Relaxed structures from a DFT study of Ru(acac) adsorbed on Ru(0001)

They can include metastable forms and reference structures, such as a clean host or a free molecule. Learned potentials proposed many of the starting structures, and made any amorphous part.

A slab (C5H7O2Ru65), relaxed in rev-vdW-DF2 with the first 32 atoms held:
79
Lattice="10.8425 0 0 -5.4212 9.3898 0 0 0 27.5" pbc="T T F"
Ru 0 1.565 6
Ru 2.711 1.565 6
Ru 5.421 1.565 6
Ru 8.132 1.565 6
Ru -1.355 3.912 6
Ru 1.355 3.912 6
Ru 4.066 3.912 6
Ru 6.777 3.912 6
Ru -2.711 6.26 6
Ru 0 6.26 6
Ru 2.711 6.26 6
Ru 5.421 6.26 6
Ru -4.066 8.607 6
Ru -1.355 8.607 6
Ru 1.355 8.607 6
Ru 4.066 8.607 6
Ru 1.355 0.783 8.138
Ru 4.066 0.783 8.138
Ru 6.777 0.783 8.138
Ru 9.487 0.783 8.138
Ru 0 3.13 8.138
Ru 2.711 3.13 8.138
Ru 5.421 3.13 8.138
Ru 8.132 3.13 8.138
Ru -1.355 5.477 8.138
Ru 1.355 5.477 8.138
Ru 4.066 5.477 8.138
Ru 6.777 5.477 8.138
Ru -2.711 7.825 8.138
Ru 0 7.825 8.138
Ru 2.711 7.825 8.138
Ru 5.421 7.825 8.138
Ru 0.004 1.567 10.276
Ru 2.726 1.557 10.286
Ru 5.416 1.558 10.283
Ru 8.141 1.569 10.275
Ru -1.349 3.909 10.268
Ru 1.364 3.904 10.27
Ru 4.071 3.909 10.259
Ru 6.781 3.906 10.27
Ru -2.702 6.257 10.264
Ru -0.002 6.259 10.267
Ru 2.717 6.261 10.263
Ru 5.424 6.262 10.263
Ru -4.068 8.611 10.251
Ru -1.348 8.604 10.289
Ru 1.369 8.612 10.252
Ru 4.073 8.601 10.266
Ru 1.32 0.795 12.328
Ru 6.82 0.8 12.327
Ru 9.488 0.774 12.33
Ru 0.008 3.14 12.332
Ru 2.708 3.142 12.326
Ru 5.43 3.144 12.326
Ru 8.132 3.137 12.333
Ru 1.364 5.474 12.33
Ru 4.069 5.471 12.325
Ru 6.764 5.47 12.331
Ru 2.704 7.829 12.335
Ru 5.43 7.824 12.336
Ru 4.069 0.886 12.433
Ru -1.356 5.49 12.368
Ru -2.842 7.743 12.373
Ru 0.132 7.747 12.373
Ru -1.353 8.266 14.123
O 4.072 0.798 14.72
H 5.046 3.168 15.425
H 3.283 3.208 15.49
C 4.142 1.299 15.918
C 4.175 2.79 15.987
O -1.305 7.703 16.056
H 4.223 3.148 17.022
C 4.183 0.493 17.06
C -1.256 8.477 17.087
H 4.233 1.007 18.018
H -0.333 7.09 18.424
C -1.213 7.751 18.403
H -2.1 7.106 18.491
H -1.174 8.437 19.256

A slab (C5H7O2Ru65), relaxed in rev-vdW-DF2 with the first 32 atoms held:
79
Lattice="10.8425 0 0 -5.4212 9.3898 0 0 0 27.5" pbc="T T F"
Ru 0 1.565 6
Ru 2.711 1.565 6
Ru 5.421 1.565 6
Ru 8.132 1.565 6
Ru -1.355 3.912 6
Ru 1.355 3.912 6
Ru 4.066 3.912 6
Ru 6.777 3.912 6
Ru -2.711 6.26 6
Ru 0 6.26 6
Ru 2.711 6.26 6
Ru 5.421 6.26 6
Ru -4.066 8.607 6
Ru -1.355 8.607 6
Ru 1.355 8.607 6
Ru 4.066 8.607 6
Ru 1.355 0.783 8.138
Ru 4.066 0.783 8.138
Ru 6.777 0.783 8.138
Ru 9.487 0.783 8.138
Ru 0 3.13 8.138
Ru 2.711 3.13 8.138
Ru 5.421 3.13 8.138
Ru 8.132 3.13 8.138
Ru -1.355 5.477 8.138
Ru 1.355 5.477 8.138
Ru 4.066 5.477 8.138
Ru 6.777 5.477 8.138
Ru -2.711 7.825 8.138
Ru 0 7.825 8.138
Ru 2.711 7.825 8.138
Ru 5.421 7.825 8.138
Ru 1.351 3.886 10.247
Ru 2.727 6.271 10.249
Ru -0.001 1.566 10.282
Ru 2.717 1.564 10.258
Ru 5.423 1.559 10.259
Ru 8.144 1.559 10.266
Ru -1.345 3.91 10.281
Ru 4.067 3.904 10.271
Ru 6.78 3.909 10.273
Ru -2.701 6.26 10.28
Ru 0.003 6.255 10.277
Ru 5.435 6.25 10.267
Ru -4.061 8.607 10.28
Ru -1.355 8.597 10.255
Ru 1.357 8.595 10.268
Ru 4.072 8.608 10.273
Ru 9.484 0.741 12.324
Ru 1.369 0.764 12.324
Ru 4.077 0.768 12.333
Ru 6.766 0.776 12.326
Ru 2.724 3.148 12.325
Ru 5.411 3.124 12.319
Ru 8.095 3.111 12.335
Ru 1.494 5.415 12.323
Ru 4.066 5.477 12.323
Ru 6.771 5.485 12.323
Ru -2.724 7.842 12.33
Ru 5.418 7.811 12.328
Ru -1.446 5.449 12.415
Ru 2.708 7.831 12.358
Ru -0.005 7.979 12.404
Ru 0.005 3.07 12.54
Ru 0.313 6.295 14.107
H 7.828 3.009 14.53
C -0.895 3.609 14.489
O -1.188 4.972 14.481
C 0.451 3.153 14.776
H 0.525 2.095 15.044
H 8.983 1.765 15.123
C 8.788 2.844 15.084
C 1.47 3.961 15.411
O 1.426 5.227 15.53
H 2.821 2.287 15.621
H 8.593 3.227 16.104
C 2.61 3.257 16.093
H 3.507 3.888 16.069
H 2.343 3.081 17.149

A slab (C5H7O2Ru65), relaxed in rev-vdW-DF2 with the first 32 atoms held:
79
Lattice="10.8425 0 0 -5.4212 9.3898 0 0 0 27.5" pbc="T T F"
Ru 0 1.565 6
Ru 2.711 1.565 6
Ru 5.421 1.565 6
Ru 8.132 1.565 6
Ru -1.355 3.912 6
Ru 1.355 3.912 6
Ru 4.066 3.912 6
Ru 6.777 3.912 6
Ru -2.711 6.26 6
Ru 0 6.26 6
Ru 2.711 6.26 6
Ru 5.421 6.26 6
Ru -4.066 8.607 6
Ru -1.355 8.607 6
Ru 1.355 8.607 6
Ru 4.066 8.607 6
Ru 1.355 0.783 8.138
Ru 4.066 0.783 8.138
Ru 6.777 0.783 8.138
Ru 9.487 0.783 8.138
Ru 0 3.13 8.138
Ru 2.711 3.13 8.138
Ru 5.421 3.13 8.138
Ru 8.132 3.13 8.138
Ru -1.355 5.477 8.138
Ru 1.355 5.477 8.138
Ru 4.066 5.477 8.138
Ru 6.777 5.477 8.138
Ru -2.711 7.825 8.138
Ru 0 7.825 8.138
Ru 2.711 7.825 8.138
Ru 5.421 7.825 8.138
Ru 0.003 1.551 10.252
Ru 2.713 1.559 10.263
Ru 5.427 1.562 10.259
Ru 8.136 1.574 10.283
Ru -1.349 3.908 10.289
Ru 1.355 3.914 10.267
Ru 4.077 3.909 10.27
Ru 6.791 3.903 10.286
Ru -2.715 6.26 10.251
Ru 0.007 6.254 10.264
Ru 2.717 6.256 10.268
Ru 5.421 6.256 10.276
Ru -4.057 8.605 10.266
Ru -1.355 8.604 10.263
Ru 1.363 8.607 10.27
Ru 4.067 8.597 10.275
Ru 9.493 0.737 12.327
Ru 1.349 0.785 12.335
Ru 4.073 0.783 12.325
Ru 6.769 0.768 12.326
Ru 2.718 3.124 12.33
Ru 5.41 3.126 12.326
Ru 4.061 5.465 12.332
Ru 6.747 5.502 12.328
Ru -2.706 7.818 12.336
Ru 0 7.84 12.331
Ru 2.705 7.821 12.333
Ru 5.429 7.829 12.33
Ru 0.134 3.054 12.373
Ru 8.045 3.076 12.433
Ru 1.343 5.471 12.369
Ru -1.35 5.633 12.372
Ru -1.055 4.084 14.122
O 8.12 3.13 14.718
H 6.517 1.138 15.446
H 5.624 2.661 15.47
C 7.705 2.848 15.918
C 6.417 2.095 15.988
O -0.55 4.337 16.054
H 6.115 1.901 17.023
C 8.417 3.226 17.06
C -1.208 3.929 17.086
H 7.984 2.948 18.019
H 0.444 3.822 18.436
C -0.562 4.266 18.402
H -0.434 5.356 18.475
H -1.148 3.909 19.256

A slab (C5H7O2Ru65), relaxed in rev-vdW-DF2 with the first 32 atoms held:
79
Lattice="10.8425 0 0 -5.4212 9.3898 0 0 0 27.5" pbc="T T F"
Ru 0 1.565 6
Ru 2.711 1.565 6
Ru 5.421 1.565 6
Ru 8.132 1.565 6
Ru -1.355 3.912 6
Ru 1.355 3.912 6
Ru 4.066 3.912 6
Ru 6.777 3.912 6
Ru -2.711 6.26 6
Ru 0 6.26 6
Ru 2.711 6.26 6
Ru 5.421 6.26 6
Ru -4.066 8.607 6
Ru -1.355 8.607 6
Ru 1.355 8.607 6
Ru 4.066 8.607 6
Ru 1.355 0.783 8.138
Ru 4.066 0.783 8.138
Ru 6.777 0.783 8.138
Ru 9.487 0.783 8.138
Ru 0 3.13 8.138
Ru 2.711 3.13 8.138
Ru 5.421 3.13 8.138
Ru 8.132 3.13 8.138
Ru -1.355 5.477 8.138
Ru 1.355 5.477 8.138
Ru 4.066 5.477 8.138
Ru 6.777 5.477 8.138
Ru -2.711 7.825 8.138
Ru 0 7.825 8.138
Ru 2.711 7.825 8.138
Ru 5.421 7.825 8.138
Ru 4.071 8.591 10.236
Ru 0.009 1.563 10.266
Ru 2.713 1.567 10.269
Ru 5.435 1.555 10.281
Ru 8.123 1.568 10.259
Ru -1.346 3.913 10.272
Ru 1.359 3.901 10.265
Ru 4.072 3.917 10.281
Ru 6.775 3.915 10.277
Ru 5.435 6.248 10.277
Ru -2.705 6.255 10.264
Ru 0.001 6.259 10.274
Ru 2.72 6.259 10.266
Ru -4.062 8.609 10.263
Ru -1.344 8.608 10.262
Ru 1.36 8.615 10.272
Ru 9.423 0.707 12.306
Ru 4.024 0.757 12.324
Ru 2.704 3.136 12.333
Ru -1.331 5.509 12.333
Ru 1.349 5.463 12.328
Ru 4.048 5.506 12.324
Ru 6.788 5.521 12.32
Ru -2.71 7.833 12.334
Ru -0.002 7.818 12.324
Ru 2.737 7.819 12.312
Ru 5.426 7.803 12.332
Ru 1.479 0.72 12.409
Ru 6.822 0.75 12.44
Ru 5.381 3.139 12.366
Ru 8.133 3.17 12.353
Ru 0.017 3.259 12.408
Ru -0.111 1.531 14.067
H 5.146 3.721 14.191
O 7.929 3.144 14.424
C 6.913 2.334 14.549
C 7.076 0.905 14.734
C 5.594 2.948 14.927
H 6.16 0.362 14.991
H 4.821 2.217 15.187
C 8.261 0.299 15.293
O 9.375 0.901 15.481
H 1.842 7.763 15.459
H 3.632 7.717 15.572
H 5.778 3.636 15.772
C 2.73 8.289 15.833
H 2.679 8.344 16.934

A slab (C5H7O2Ru65), relaxed in rev-vdW-DF2 with the first 32 atoms held:
79
Lattice="10.8425 0 0 -5.4212 9.3898 0 0 0 27.5" pbc="T T F"
Ru 0 1.565 6
Ru 2.711 1.565 6
Ru 5.421 1.565 6
Ru 8.132 1.565 6
Ru -1.355 3.912 6
Ru 1.355 3.912 6
Ru 4.066 3.912 6
Ru 6.777 3.912 6
Ru -2.711 6.26 6
Ru 0 6.26 6
Ru 2.711 6.26 6
Ru 5.421 6.26 6
Ru -4.066 8.607 6
Ru -1.355 8.607 6
Ru 1.355 8.607 6
Ru 4.066 8.607 6
Ru 1.355 0.783 8.138
Ru 4.066 0.783 8.138
Ru 6.777 0.783 8.138
Ru 9.487 0.783 8.138
Ru 0 3.13 8.138
Ru 2.711 3.13 8.138
Ru 5.421 3.13 8.138
Ru 8.132 3.13 8.138
Ru -1.355 5.477 8.138
Ru 1.355 5.477 8.138
Ru 4.066 5.477 8.138
Ru 6.777 5.477 8.138
Ru -2.711 7.825 8.138
Ru 0 7.825 8.138
Ru 2.711 7.825 8.138
Ru 5.421 7.825 8.138
Ru 0.005 1.551 10.277
Ru 2.72 1.561 10.262
Ru 5.428 1.56 10.269
Ru 8.14 1.561 10.266
Ru -1.349 3.917 10.263
Ru 1.355 3.905 10.263
Ru 4.071 3.914 10.267
Ru 6.786 3.913 10.268
Ru -2.697 6.256 10.267
Ru 0.005 6.254 10.261
Ru 2.721 6.264 10.271
Ru 5.428 6.257 10.267
Ru -4.068 8.607 10.276
Ru -1.357 8.606 10.261
Ru 1.368 8.608 10.267
Ru 4.077 8.609 10.282
Ru 1.366 0.787 12.332
Ru 4.071 0.775 12.334
Ru 6.766 0.803 12.33
Ru 9.494 0.799 12.332
Ru -0.004 3.102 12.338
Ru 2.703 3.135 12.329
Ru 5.429 3.13 12.327
Ru 8.138 3.139 12.337
Ru 4.074 5.457 12.33
Ru 6.792 5.476 12.34
Ru -2.729 7.829 12.339
Ru 5.441 7.813 12.329
Ru -1.442 5.421 12.418
Ru 1.462 5.397 12.358
Ru 2.723 7.835 12.397
Ru -0.011 7.957 12.357
Ru 0.091 6.314 14.076
O 2.172 7.496 14.499
H 4.753 7.883 15.133
H 9.319 0.039 15.168
C 2.688 7.738 15.65
C 3.995 8.462 15.694
O 0.056 6.257 16.074
H 4.348 8.632 16.718
C 2.062 7.343 16.853
C 0.852 6.663 17.012
H 2.59 7.601 17.769
C 0.362 6.332 18.396
H 0.239 5.243 18.486
H -0.63 6.781 18.546
H 1.045 6.687 19.176
